Relaxed structures from a DFT study of interstitial H in amorphous Ga-Zn oxide (Ga:Zn = 2:1)

They can include metastable forms and reference structures, such as a clean host or a free molecule. Learned potentials proposed many of the starting structures, and made any amorphous part.

A periodic cell (Ga48HO96Zn24, charge +1), relaxed in r2SCAN:
169
Lattice="12.9388 0 0 0 12.9388 0 0 0 12.9388" pbc="T T T"
Zn 0.382 2.931 0.008
O 7.474 1.229 0.064
O 3.784 5.319 0.114
O 1.264 8.717 0.103
Ga 5.422 4.442 0.202
O 4.318 8.239 0.254
Zn 3.791 12.654 0.436
O 8.864 4.853 0.538
Ga 9.203 0.835 0.588
Ga 5.173 9.762 0.825
Zn 10.375 3.641 0.921
O 6.968 9.391 0.85
O 11.765 10.076 1.031
O 6.09 5.892 1.13
O 5.258 2.941 1.218
Ga 9.954 6.218 1.213
Ga 0.958 7.295 1.226
O 1.911 12.401 1.33
Ga 6.268 1.428 1.412
Ga 4.367 6.765 1.356
Ga 10.575 11.517 1.56
O 10.345 1.911 1.675
O 9.709 7.898 1.74
O 5.037 0.136 1.763
O 0.389 2.558 1.899
O 8.95 12.55 2.037
O 2.546 7.034 2.117
Zn 8.239 9.051 2.241
O 12.113 12.488 2.189
O 12.471 7.42 2.334
Ga 11.24 8.827 2.345
Ga 11.978 1.371 2.368
O 10.743 4.976 2.35
O 4.788 9.856 2.593
O 9.817 10.243 2.718
O 2.911 4.13 2.78
Ga 0.866 11.863 2.765
Zn 6.59 5.497 2.975
O 7.15 1.418 3.111
Zn 4.475 3.189 3.075
Ga 1.208 3.552 3.211
O 1.181 10.037 3.156
O 4.783 6.551 3.255
Zn 3.067 9.998 3.265
Ga 2.656 5.835 3.533
Ga 7.865 12.655 3.498
O 8.274 6.142 3.64
Zn 4.723 12.795 3.662
Ga 9.643 4.942 3.841
O 0.858 5.251 3.766
O 5.981 4.002 3.997
O 7.437 9.016 3.991
Ga 5.891 9.971 4.11
O 6.415 11.74 4.142
O 11.824 1.666 4.183
Zn 12.418 6.51 4.164
O 11.557 9.121 4.226
Zn 9.947 1.739 4.263
O 3.375 11.613 4.282
O 0.898 12.631 4.443
O 4.702 1.662 4.503
O 9.025 3.337 4.461
Ga 6.508 2.389 4.594
Zn 9.948 10.092 4.611
Ga 0.382 9.286 4.701
O 1.427 2.717 4.841
O 9.007 0.197 4.89
O 10.836 5.762 5.03
Ga 4.774 7.141 4.998
Zn 7.815 7.442 5.013
O 4.67 8.996 5.183
Ga 0.367 1.23 5.272
O 3.167 6.242 5.3
O 0.721 7.594 5.346
Ga 2.242 11.738 5.72
O 6.237 6.758 6.009
O 0.931 10.419 6.037
O 9.106 10.669 6.135
Zn 3.701 1.683 6.151
O 7.128 2.148 6.318
Zn 8.685 3.272 6.399
O 9.212 7.893 6.444
Ga 1.197 3.569 6.525
Ga 9.895 6.192 6.501
O 2.078 0.514 6.575
Ga 1.882 6.666 6.583
Ga 9.001 12.447 6.585
O 8.38 5.127 6.716
O 12.845 2.228 6.873
O 2.944 3.257 7.028
O 0.588 5.256 7.024
O 3.518 11.05 7.041
Zn 4.155 9.252 7.09
Ga 6.757 5.708 7.421
Ga 9.175 9.414 7.485
O 10.495 12.886 7.537
O 4.799 0.859 7.637
O 10.142 2.797 7.581
O 2.443 8.177 7.585
Zn 0.925 9.33 7.61
O 7.515 12.584 7.7
Ga 6.578 1.27 7.85
H 10.467 3.682 7.827
Ga 11.473 1.502 8.032
O 10.662 5.582 8.079
O 5.675 4.437 8.177
O 2.956 5.773 8.181
Ga 3.824 4.187 8.342
Ga 4.134 12.21 8.293
O 12.768 0.119 8.43
Ga 1.535 0.662 8.361
Ga 12.467 5.955 8.43
O 12.748 7.731 8.36
O 10.673 9.995 8.382
O 4.887 8.101 8.486
O 7.713 9.734 8.526
Ga 11.617 11.63 8.661
O 7.585 6.617 8.841
Ga 3.331 7.342 9.098
O 0.143 10.342 9.06
Ga 7.243 11.4 9.14
Zn 6.626 8.25 9.237
Ga 9.305 6.168 9.326
O 2.639 12.493 9.345
O 1.631 2.184 9.38
Ga 11.764 8.867 9.425
O 5.38 11.423 9.422
O 7.016 1.952 9.499
O 10.245 7.646 9.832
O 11.563 2.158 9.859
O 4.072 3.339 10.043
Zn 6.074 3.558 9.951
Zn 0.228 3.271 10.085
O 12.676 5.172 10.095
Zn 1.714 10.922 10.09
O 10.998 12.114 10.328
O 3.15 9.605 10.406
O 9.146 4.79 10.523
O 7.945 12.087 10.646
Ga 2.81 2.244 10.823
Zn 10.263 3.305 10.822
O 2.75 6.816 10.784
Ga 4.787 10.343 10.83
O 6.213 9.166 10.928
Zn 7.811 1.042 11.005
Ga 11.266 0.681 11.311
O 11.84 8.995 11.271
Zn 9.564 11.291 11.333
O 1.713 3.61 11.645
O 6.474 4.415 11.627
O 9.683 1.665 11.71
Ga 10.175 8.068 11.653
O 8.285 7.166 11.842
O 0.796 11.316 11.783
Ga 2.395 5.367 11.886
Ga 8.018 5.351 11.942
Ga 12.242 5.571 11.882
Zn 2.826 8.435 11.944
O 2.779 0.859 12.048
O 9.184 9.573 12
Ga 7.507 8.819 12.154
O 12.773 1.126 12.316
O 11.655 3.866 12.342
Ga 12.873 9.868 12.519
O 4.604 11.039 12.55
O 10.979 6.669 12.593
Ga 1.204 12.884 12.62
O 0.851 5.907 12.845
O 10.333 12.399 12.85

A periodic cell (Ga48HO96Zn24, charge +1), relaxed in HSE06:
169
Lattice="12.9388 0 0 0 12.9388 0 0 0 12.9388" pbc="T T T"
Zn 0.378 2.926 0.011
O 7.484 1.218 0.082
O 3.787 5.315 0.101
O 1.258 8.703 0.089
Ga 5.426 4.446 0.199
O 4.318 8.239 0.266
Zn 3.793 12.654 0.436
O 8.871 4.862 0.52
Ga 9.21 0.831 0.601
O 6.974 9.376 0.842
Ga 5.186 9.754 0.828
Zn 10.378 3.651 0.922
O 11.769 10.077 1.029
O 6.076 5.886 1.141
O 5.274 2.946 1.211
Ga 9.954 6.224 1.197
Ga 0.96 7.288 1.216
O 1.908 12.409 1.328
Ga 6.275 1.432 1.419
Ga 4.362 6.758 1.353
Ga 10.586 11.521 1.568
O 10.363 1.915 1.653
O 9.719 7.895 1.745
O 5.027 0.164 1.764
O 0.383 2.563 1.907
O 2.544 7.011 2.101
O 8.972 12.569 2.069
Zn 8.246 9.049 2.239
O 12.121 12.492 2.19
O 10.727 4.988 2.344
O 12.479 7.428 2.327
Ga 11.245 8.829 2.337
Ga 11.977 1.372 2.37
O 4.8 9.866 2.592
O 9.823 10.246 2.712
O 2.909 4.121 2.792
Ga 0.872 11.871 2.768
Zn 6.582 5.488 2.984
O 7.138 1.419 3.126
Zn 4.475 3.176 3.062
Ga 1.207 3.555 3.214
O 1.195 10.051 3.159
O 4.766 6.548 3.257
Zn 3.083 10.015 3.278
Ga 2.663 5.83 3.526
Ga 7.869 12.669 3.512
O 8.263 6.135 3.652
Zn 4.734 12.793 3.662
Ga 9.644 4.955 3.842
O 0.864 5.254 3.754
O 5.974 3.987 3.994
O 7.438 9.012 3.987
Ga 5.9 9.968 4.107
O 6.426 11.734 4.135
O 11.826 1.644 4.182
Zn 12.427 6.513 4.159
O 11.572 9.133 4.21
Zn 9.958 1.742 4.301
O 3.377 11.623 4.293
O 0.901 12.636 4.444
O 4.693 1.657 4.513
O 9.058 3.35 4.476
Ga 6.484 2.381 4.609
Zn 9.969 10.099 4.606
Ga 0.391 9.291 4.69
O 1.407 2.728 4.846
O 8.993 0.212 4.915
O 10.83 5.784 5.024
Ga 4.769 7.14 4.996
Zn 7.807 7.444 5.02
O 4.683 8.992 5.182
Ga 0.37 1.231 5.272
O 3.158 6.256 5.292
O 0.716 7.604 5.349
Ga 2.242 11.739 5.725
O 6.225 6.748 6.007
O 0.941 10.413 6.029
O 9.133 10.673 6.136
Zn 3.698 1.675 6.167
O 7.112 2.16 6.328
Zn 8.67 3.289 6.402
O 9.21 7.897 6.45
Ga 1.193 3.563 6.534
Ga 9.895 6.2 6.497
O 2.072 0.511 6.579
Ga 1.876 6.666 6.576
Ga 9.004 12.443 6.598
O 8.379 5.142 6.723
O 12.843 2.221 6.872
O 2.938 3.254 7.032
O 0.593 5.254 7.031
O 3.518 11.053 7.044
Zn 4.143 9.251 7.086
Ga 6.755 5.715 7.425
Ga 9.178 9.419 7.484
O 4.804 0.846 7.64
O 10.146 2.795 7.567
O 2.434 8.165 7.59
Zn 0.912 9.32 7.6
O 10.488 12.883 7.555
O 7.518 12.586 7.704
H 10.469 3.675 7.813
Ga 6.577 1.267 7.855
Ga 11.469 1.498 8.032
O 10.659 5.589 8.071
O 5.673 4.449 8.183
O 2.961 5.764 8.17
Ga 3.826 4.183 8.337
Ga 4.13 12.206 8.299
O 12.761 0.113 8.418
Ga 1.525 0.656 8.361
Ga 12.46 5.957 8.426
O 12.736 7.729 8.36
O 10.669 9.996 8.392
O 4.875 8.103 8.488
O 7.71 9.743 8.511
Ga 11.614 11.629 8.676
O 7.586 6.624 8.838
Ga 3.333 7.322 9.087
O 0.141 10.339 9.057
Ga 7.236 11.4 9.136
Zn 6.619 8.261 9.227
Ga 9.303 6.168 9.319
O 2.632 12.491 9.336
O 1.622 2.175 9.383
Ga 11.764 8.869 9.424
O 5.379 11.426 9.427
O 7.002 1.943 9.506
O 10.249 7.636 9.829
O 11.559 2.154 9.854
O 4.062 3.329 10.031
Zn 6.062 3.553 9.954
Zn 0.223 3.269 10.086
O 12.67 5.172 10.088
Zn 1.711 10.923 10.097
O 11.004 12.115 10.341
O 3.158 9.629 10.431
O 9.144 4.788 10.51
O 7.944 12.081 10.637
Ga 2.801 2.243 10.819
Zn 10.258 3.299 10.823
O 2.76 6.807 10.776
Ga 4.796 10.352 10.842
O 6.217 9.169 10.928
Zn 7.806 1.03 11.013
Ga 11.264 0.686 11.31
O 11.84 8.993 11.267
Zn 9.558 11.296 11.344
O 1.713 3.611 11.642
O 6.474 4.422 11.628
Ga 10.176 8.065 11.64
O 9.682 1.657 11.707
O 8.286 7.162 11.837
O 0.796 11.31 11.794
Ga 2.395 5.366 11.883
Ga 8.023 5.351 11.928
Ga 12.243 5.569 11.873
Zn 2.834 8.431 11.94
O 2.773 0.857 12.04
O 9.183 9.563 11.981
Ga 7.512 8.813 12.146
O 12.775 1.121 12.308
O 11.659 3.869 12.335
Ga 12.872 9.86 12.518
O 10.979 6.667 12.58
O 4.627 11.04 12.562
Ga 1.202 12.881 12.618
O 0.85 5.908 12.83
O 10.321 12.393 12.863

A periodic cell (Ga48HO96Zn24, charge -1), relaxed in r2SCAN:
169
Lattice="12.9388 0 0 0 12.9388 0 0 0 12.9388" pbc="T T T"
O 7.426 1.228 0.115
Zn 0.399 2.914 0.11
O 3.809 5.362 0.114
O 1.277 8.785 0.139
Ga 5.435 4.458 0.242
O 4.325 8.279 0.226
Zn 3.765 12.702 0.443
Ga 9.182 0.9 0.593
O 8.839 4.892 0.61
Zn 10.406 3.702 0.767
O 6.964 9.446 0.838
Ga 5.169 9.806 0.822
O 11.764 10.152 1.034
O 6.104 5.944 1.127
Ga 0.962 7.336 1.233
O 5.298 3.001 1.309
Ga 9.962 6.238 1.271
Ga 4.378 6.811 1.34
O 1.859 12.406 1.278
Ga 6.243 1.451 1.496
O 10.413 1.977 1.516
Ga 10.545 11.596 1.57
O 9.711 7.936 1.747
O 5.033 0.119 1.764
O 0.397 2.514 1.989
O 2.567 7.08 2.105
O 8.967 12.647 2.077
Zn 8.222 9.084 2.237
O 12.052 12.56 2.241
O 10.777 4.973 2.348
O 12.474 7.484 2.347
Ga 11.233 8.888 2.335
Ga 11.86 1.45 2.506
O 4.78 9.819 2.592
O 9.785 10.29 2.696
Ga 0.806 11.907 2.717
O 3.014 4.142 2.827
Zn 6.589 5.534 2.968
O 1.161 10.079 3.119
O 7.098 1.468 3.196
Ga 1.296 3.56 3.208
Zn 3.041 10.071 3.186
Zn 4.561 3.145 3.273
O 4.786 6.575 3.262
Ga 2.706 5.859 3.507
O 0.891 5.287 3.646
O 8.305 6.136 3.626
Ga 7.922 12.773 3.572
Zn 4.765 12.839 3.711
Ga 9.639 4.883 3.817
O 7.398 8.99 3.968
O 6.078 4.06 4.083
Zn 12.406 6.459 4.127
Ga 5.878 10.011 4.121
O 6.475 11.754 4.116
O 11.544 9.21 4.207
O 11.889 1.643 4.319
O 8.995 3.251 4.306
O 4.482 1.632 4.436
O 3.529 11.502 4.367
O 1.039 12.658 4.372
Ga 7.203 2.755 4.605
Zn 9.919 10.156 4.587
Ga 0.377 9.296 4.664
O 1.453 2.808 4.878
O 9.049 0.233 4.984
O 10.835 5.694 5.016
Ga 4.803 7.146 5.019
Zn 7.834 7.439 5.002
Zn 10.152 1.896 5.066
O 4.753 8.987 5.249
Ga 0.531 1.228 5.29
O 3.165 6.28 5.293
O 0.685 7.596 5.311
Ga 2.292 11.711 5.708
O 6.264 6.713 6.018
O 0.941 10.416 6.001
Zn 3.707 1.714 6.112
O 9.05 10.608 6.132
O 7.241 2.248 6.434
O 2.086 0.484 6.547
Ga 9.878 6.079 6.497
O 9.205 7.81 6.451
Ga 1.234 3.597 6.583
Ga 1.858 6.697 6.558
Ga 8.956 12.388 6.625
O 8.376 4.995 6.68
O 10.39 2.461 6.875
O 0.141 2.144 7.002
O 0.586 5.282 7.007
O 2.959 3.229 7.11
Zn 4.17 9.261 7.112
O 3.449 11.019 7.122
Zn 8.744 3.215 7.361
Ga 6.793 5.646 7.414
Ga 9.173 9.348 7.478
O 4.765 0.831 7.561
O 2.433 8.186 7.573
Zn 0.921 9.357 7.6
O 7.452 12.556 7.705
O 10.412 12.729 7.651
Ga 6.522 1.256 7.822
Ga 11.454 1.421 7.921
O 10.645 5.62 8.106
O 5.69 4.434 8.248
O 2.964 5.783 8.164
Ga 1.44 0.797 8.304
Ga 4.068 12.25 8.307
O 12.736 0.052 8.36
Ga 3.834 4.207 8.378
Ga 12.456 5.933 8.438
O 12.772 7.711 8.378
O 10.671 9.925 8.38
O 4.874 8.109 8.519
O 7.699 9.702 8.511
Ga 11.579 11.585 8.694
O 7.614 6.588 8.828
H 8.565 3.054 8.973
Ga 3.309 7.343 9.093
O 0.133 10.319 9.069
Ga 7.195 11.364 9.132
Zn 6.629 8.211 9.239
O 2.568 12.606 9.316
Ga 9.332 6.18 9.375
Ga 11.775 8.832 9.444
O 5.331 11.427 9.412
O 1.467 2.223 9.486
O 6.664 1.728 9.618
O 11.376 2.121 9.723
O 10.241 7.671 9.878
Zn 6.014 3.484 10.021
Zn 1.7 11 10.045
O 4.007 3.379 10.081
O 12.704 5.186 10.106
Zn 9.684 3.062 10.207
Zn 12.92 3.227 10.232
O 3.114 9.651 10.407
O 11.027 12.088 10.381
O 9.285 4.897 10.674
O 7.901 12.002 10.662
Ga 2.721 2.291 10.843
O 2.755 6.834 10.79
Ga 4.766 10.351 10.829
O 6.21 9.185 10.911
Zn 7.642 0.93 11.078
Ga 11.183 0.748 11.261
O 11.856 8.985 11.298
Zn 9.564 11.303 11.352
O 9.559 1.671 11.615
O 6.497 4.404 11.658
Ga 10.179 8.073 11.699
O 1.732 3.634 11.762
O 0.79 11.334 11.753
Ga 2.391 5.385 11.909
Ga 12.235 5.575 11.885
O 8.262 7.197 11.863
Zn 2.801 8.466 11.936
O 2.758 0.879 12.049
Ga 8.035 5.373 11.987
O 9.196 9.586 12.033
Ga 7.504 8.857 12.147
O 12.761 1.176 12.184
O 11.789 3.861 12.342
Ga 12.872 9.907 12.521
O 4.592 11.072 12.542
O 10.982 6.675 12.637
Ga 1.163 12.92 12.564
O 0.855 5.997 12.829
O 10.283 12.449 12.85

A periodic cell (Ga48HO96Zn24, charge -1), relaxed in HSE06:
169
Lattice="12.9388 0 0 0 12.9388 0 0 0 12.9388" pbc="T T T"
O 7.437 1.221 0.128
Zn 0.396 2.911 0.107
O 3.809 5.356 0.102
O 1.271 8.77 0.125
Ga 5.434 4.458 0.241
O 4.323 8.278 0.239
Zn 3.768 12.702 0.442
Ga 9.187 0.889 0.605
O 8.844 4.902 0.594
Zn 10.403 3.703 0.779
O 6.97 9.43 0.832
Ga 5.18 9.797 0.824
O 11.768 10.148 1.034
O 6.087 5.937 1.135
Ga 0.962 7.328 1.224
O 5.308 3.002 1.304
Ga 9.964 6.242 1.255
Ga 4.372 6.802 1.336
O 1.856 12.415 1.281
Ga 6.251 1.456 1.498
O 10.418 1.973 1.514
Ga 10.554 11.595 1.579
O 5.031 0.14 1.762
O 9.721 7.931 1.754
O 0.392 2.522 1.993
O 2.563 7.056 2.092
O 8.977 12.649 2.096
Zn 8.231 9.084 2.237
O 12.059 12.56 2.242
O 10.754 4.983 2.348
O 12.481 7.485 2.339
Ga 11.24 8.887 2.33
Ga 11.863 1.448 2.503
O 4.79 9.837 2.591
O 9.795 10.29 2.695
Ga 0.812 11.914 2.724
O 3.009 4.136 2.839
Zn 6.579 5.533 2.975
O 1.173 10.09 3.124
O 7.098 1.47 3.202
Ga 1.293 3.56 3.212
Zn 3.055 10.086 3.199
Zn 4.559 3.136 3.272
O 4.773 6.579 3.263
Ga 2.706 5.854 3.504
O 0.893 5.285 3.646
O 8.29 6.136 3.639
Ga 7.922 12.78 3.58
Zn 4.77 12.843 3.71
Ga 9.628 4.895 3.82
O 7.399 8.993 3.965
O 6.077 4.05 4.081
Zn 12.41 6.46 4.125
Ga 5.886 10.011 4.116
O 6.481 11.753 4.113
O 11.56 9.213 4.196
O 11.883 1.631 4.313
O 8.993 3.263 4.315
O 4.47 1.629 4.439
O 3.518 11.518 4.373
O 1.026 12.659 4.383
Ga 7.205 2.758 4.609
Zn 9.947 10.163 4.586
Ga 0.386 9.298 4.657
O 1.432 2.813 4.881
O 9.041 0.237 4.995
O 10.824 5.708 5.014
Ga 4.796 7.148 5.016
Zn 7.823 7.447 5.01
Zn 10.152 1.901 5.066
O 4.762 8.987 5.246
Ga 0.523 1.232 5.289
O 3.156 6.295 5.285
O 0.681 7.601 5.315
Ga 2.288 11.715 5.714
O 6.251 6.708 6.017
O 0.95 10.407 5.997
Zn 3.71 1.704 6.122
O 9.076 10.615 6.133
O 7.234 2.253 6.436
Ga 9.874 6.092 6.495
O 9.202 7.818 6.455
O 2.083 0.484 6.552
Ga 1.232 3.589 6.588
Ga 1.853 6.695 6.552
Ga 8.964 12.39 6.63
O 8.377 5.009 6.691
O 10.388 2.448 6.881
O 0.136 2.14 6.997
O 0.593 5.277 7.019
O 2.958 3.231 7.105
Zn 4.158 9.261 7.107
O 3.453 11.023 7.121
Zn 8.746 3.221 7.349
Ga 6.791 5.653 7.416
Ga 9.176 9.357 7.477
O 4.775 0.82 7.566
O 2.425 8.172 7.578
Zn 0.909 9.346 7.595
O 7.461 12.56 7.706
O 10.413 12.726 7.662
Ga 6.527 1.254 7.825
Ga 11.453 1.415 7.925
O 10.642 5.636 8.1
O 5.689 4.444 8.249
O 2.974 5.773 8.155
O 12.732 0.047 8.35
Ga 1.437 0.783 8.305
Ga 4.069 12.246 8.31
Ga 3.839 4.201 8.37
Ga 12.45 5.935 8.437
O 12.762 7.71 8.384
O 10.668 9.926 8.388
O 4.862 8.113 8.521
O 7.697 9.713 8.498
Ga 11.578 11.585 8.706
O 7.612 6.6 8.821
H 8.559 3.05 8.973
Ga 3.313 7.322 9.082
O 0.131 10.318 9.067
Ga 7.193 11.369 9.127
Zn 6.621 8.224 9.23
O 2.567 12.598 9.31
Ga 9.325 6.186 9.368
Ga 11.773 8.835 9.446
O 5.333 11.43 9.416
O 1.47 2.21 9.481
O 6.672 1.731 9.617
O 11.384 2.118 9.724
O 10.243 7.666 9.877
Zn 6.008 3.485 10.02
O 4.003 3.366 10.067
O 12.69 5.182 10.101
Zn 1.697 10.997 10.056
Zn 9.69 3.057 10.208
Zn 12.929 3.227 10.217
O 3.125 9.673 10.431
O 11.03 12.092 10.389
O 9.268 4.896 10.654
O 7.9 11.999 10.654
Ga 2.718 2.289 10.838
O 2.762 6.827 10.781
Ga 4.776 10.362 10.839
O 6.212 9.188 10.914
Zn 7.643 0.921 11.084
Ga 11.186 0.752 11.259
O 11.853 8.987 11.295
Zn 9.558 11.309 11.361
O 9.562 1.66 11.613
O 1.731 3.635 11.75
O 6.495 4.408 11.661
Ga 10.18 8.071 11.688
O 0.79 11.331 11.767
Ga 2.39 5.384 11.904
Ga 12.235 5.569 11.882
O 8.261 7.194 11.859
Zn 2.809 8.462 11.931
O 2.753 0.879 12.043
Ga 8.036 5.373 11.975
O 9.194 9.577 12.017
Ga 7.508 8.852 12.141
O 12.76 1.169 12.188
O 11.789 3.868 12.356
Ga 12.871 9.899 12.522
O 10.982 6.674 12.624
O 4.613 11.071 12.554
Ga 1.163 12.918 12.567
O 0.855 5.996 12.815
O 10.276 12.44 12.863

A periodic cell (Ga48HO96Zn24, charge +1), relaxed in r2SCAN:
169
Lattice="12.9388 0 0 0 12.9388 0 0 0 12.9388" pbc="T T T"
O 7.441 1.196 0.064
O 3.754 5.333 0.104
Ga 5.393 4.459 0.227
O 1.226 8.678 0.161
O 4.248 8.268 0.344
O 8.816 4.875 0.535
Zn 3.781 12.692 0.465
Ga 9.171 0.823 0.6
Zn 10.325 3.655 0.881
O 6.956 9.406 0.863
Ga 5.164 9.778 0.867
O 11.789 10.067 1.103
O 6.032 5.927 1.155
O 5.275 2.971 1.261
Ga 9.916 6.208 1.264
Ga 0.916 7.243 1.255
O 1.894 12.448 1.323
Ga 6.262 1.441 1.432
Ga 4.299 6.756 1.386
O 10.38 1.914 1.546
Ga 10.579 11.519 1.585
O 5.017 0.17 1.8
O 9.72 7.907 1.755
O 0.356 2.615 1.865
O 8.973 12.546 2.043
O 2.465 6.919 2.186
Zn 8.251 9.091 2.241
O 12.086 12.542 2.187
Ga 11.915 1.434 2.413
O 10.699 4.923 2.362
O 12.471 7.328 2.436
Ga 11.252 8.794 2.403
O 4.816 9.905 2.638
O 3.007 4.196 2.748
O 9.825 10.244 2.748
Ga 0.823 11.871 2.726
Zn 6.601 5.558 2.967
O 7.201 1.457 3.091
Ga 1.386 3.432 3.131
O 1.213 10.055 3.12
Zn 4.547 3.174 3.166
O 4.736 6.589 3.308
Zn 3.09 10.14 3.253
Ga 7.955 12.742 3.538
Ga 2.792 5.826 3.65
O 8.315 6.127 3.64
Zn 4.823 12.879 3.739
Ga 9.609 4.841 3.867
O 6.042 4.081 4.018
O 7.423 8.992 3.971
Ga 5.936 10.032 4.144
O 11.942 1.733 4.22
O 6.507 11.785 4.166
O 1.015 4.939 4.272
Zn 12.519 6.389 4.254
O 11.589 9.161 4.25
O 3.454 11.687 4.33
O 0.886 12.55 4.427
O 4.863 1.733 4.548
O 8.931 3.258 4.522
O 1.806 2.471 4.63
Ga 6.786 2.54 4.587
Zn 9.977 10.121 4.64
Ga 0.432 9.29 4.669
Zn 10.172 1.796 4.903
O 9.064 0.198 4.981
O 10.861 5.655 5.03
Zn 7.87 7.45 5.001
Ga 4.835 7.222 5.052
Ga 0.561 1.227 5.216
O 0.803 7.596 5.275
O 4.749 9.063 5.257
O 3.242 6.305 5.401
Ga 2.254 11.75 5.716
Ga 1.347 3.915 6.018
O 6.303 6.774 6.021
O 0.976 10.398 6.024
Zn 3.669 1.797 6.072
O 9.041 10.621 6.138
O 7.176 2.205 6.389
O 9.25 7.87 6.431
O 1.985 0.559 6.548
H 12.073 2.849 6.538
Ga 9.94 6.163 6.498
O 0.091 2.594 6.596
Zn 8.764 3.289 6.611
Ga 1.925 6.775 6.648
Ga 8.8 12.376 6.621
O 10.456 2.425 6.835
O 2.959 3.452 6.836
O 8.418 5.118 6.814
O 0.633 5.403 7.001
Zn 4.174 9.338 7.136
O 3.509 11.125 7.065
Ga 6.772 5.729 7.45
Ga 9.145 9.378 7.497
O 2.456 8.286 7.633
Zn 0.9 9.39 7.635
O 7.255 12.545 7.636
O 4.669 0.974 7.671
Ga 6.47 1.314 7.836
O 10.076 12.704 7.902
O 12.549 0.159 8.032
Ga 11.055 1.329 8.142
O 10.701 5.662 8.09
O 5.654 4.486 8.191
O 2.963 5.87 8.225
Ga 1.351 0.659 8.306
Ga 3.786 4.255 8.266
Ga 4.051 12.305 8.328
Ga 12.506 5.99 8.416
O 12.798 7.775 8.423
O 10.659 9.933 8.385
O 4.884 8.172 8.53
O 7.685 9.753 8.533
Ga 11.545 11.591 8.665
O 7.601 6.656 8.859
O 0.104 10.404 9.07
Ga 7.151 11.413 9.131
Ga 3.323 7.431 9.158
Ga 9.327 6.171 9.312
Zn 6.624 8.264 9.271
O 2.473 12.509 9.293
O 1.48 2.14 9.364
O 6.974 1.965 9.494
Ga 11.749 8.853 9.468
O 5.288 11.492 9.474
O 11.398 2.161 9.774
O 3.987 3.324 9.938
O 10.251 7.635 9.892
Zn 0.094 3.282 9.95
Zn 5.989 3.564 9.953
O 12.668 5.184 10.084
Zn 1.682 10.914 10.119
O 3.117 9.601 10.442
O 11.096 12.086 10.379
O 9.103 4.801 10.516
O 7.944 12.091 10.599
Ga 2.725 2.251 10.758
Zn 10.184 3.299 10.85
O 2.719 6.849 10.823
O 6.189 9.207 10.949
Ga 4.747 10.367 10.866
Zn 7.748 1.033 11.006
O 11.828 9.007 11.313
Zn 9.555 11.286 11.285
Ga 11.209 0.628 11.421
O 1.686 3.618 11.614
O 6.425 4.431 11.633
O 9.633 1.637 11.699
Ga 10.157 8.065 11.704
O 0.812 11.291 11.833
Ga 2.36 5.364 11.874
Ga 7.977 5.375 11.928
Ga 12.207 5.57 11.866
O 8.257 7.189 11.872
O 2.773 0.863 12.002
Zn 2.792 8.444 11.999
O 9.177 9.59 12.013
O 12.78 1.138 12.247
Ga 7.493 8.85 12.164
O 11.607 3.861 12.288
O 10.966 6.661 12.637
Ga 12.865 9.859 12.568
O 4.57 11.048 12.59
Ga 1.208 12.901 12.596
O 10.314 12.379 12.845
Zn 0.342 2.944 12.898
O 0.81 5.875 12.858
